Relaxed structures: Fm-3m Au(110) on Ia-3d Y3Al5O12(110)

8 cells of Au(110) on 1 of Y3Al5O12(110), with [1-12] along [1-1-1]; the film is strained by +3.0% and +3.0% in the plane and −3.2% along its normal. The learned potential PET-MAD placed the film on the substrate, for up to three pairs of terminations. DFT then relaxed up to 6 Å on each side of the interface, with the rest of the substrate held and the rest of the film rigid, and the same atoms of each slab alone.

The strained slab of Fm-3m Au(110) alone (Au64), relaxed in r2SCAN+rVV10:
64
Lattice="10.3752 0 0 -3.4584 9.7819 0 0 0 23.04" pbc="T T F"
Au 5.008 0.413 6.81
Au 10.196 0.413 6.81
Au 1.55 2.859 6.81
Au 6.738 2.859 6.81
Au 3.279 5.304 6.81
Au 8.467 5.304 6.81
Au -0.179 7.75 6.81
Au 5.008 7.75 6.81
Au 2.414 0.413 7.924
Au 7.602 0.413 7.924
Au 4.143 2.859 7.924
Au 9.331 2.859 7.924
Au 0.685 5.304 7.924
Au 5.872 5.304 7.924
Au 2.414 7.75 7.924
Au 7.602 7.75 7.924
Au 5.005 0.415 9.521
Au 10.193 0.415 9.521
Au 1.547 2.86 9.521
Au 6.734 2.86 9.521
Au 3.276 5.306 9.521
Au 8.463 5.306 9.521
Au -0.183 7.751 9.521
Au 5.005 7.751 9.521
Au 2.41 0.415 10.821
Au 7.598 0.415 10.821
Au 4.14 2.861 10.821
Au 9.327 2.861 10.821
Au 0.681 5.306 10.821
Au 5.869 5.306 10.821
Au 2.41 7.752 10.821
Au 7.598 7.752 10.821
Au 5.004 0.415 12.246
Au 10.191 0.415 12.246
Au 1.545 2.861 12.246
Au 6.733 2.861 12.246
Au 3.274 5.306 12.246
Au 8.462 5.306 12.246
Au -0.184 7.752 12.246
Au 5.004 7.752 12.246
Au 2.41 0.414 13.583
Au 7.597 0.414 13.583
Au 4.139 2.859 13.583
Au 9.326 2.859 13.583
Au 0.68 5.305 13.583
Au 5.868 5.305 13.583
Au 2.41 7.75 13.583
Au 7.597 7.75 13.583
Au 5.005 0.408 15.188
Au 10.192 0.408 15.188
Au 1.546 2.853 15.188
Au 6.734 2.853 15.188
Au 3.276 5.298 15.188
Au 8.463 5.298 15.188
Au -0.183 7.744 15.188
Au 5.005 7.744 15.188
Au 2.412 0.407 16.319
Au 7.6 0.407 16.319
Au 4.142 2.853 16.319
Au 9.329 2.853 16.319
Au 0.683 5.298 16.319
Au 5.871 5.298 16.319
Au 2.412 7.744 16.319
Au 7.6 7.744 16.319
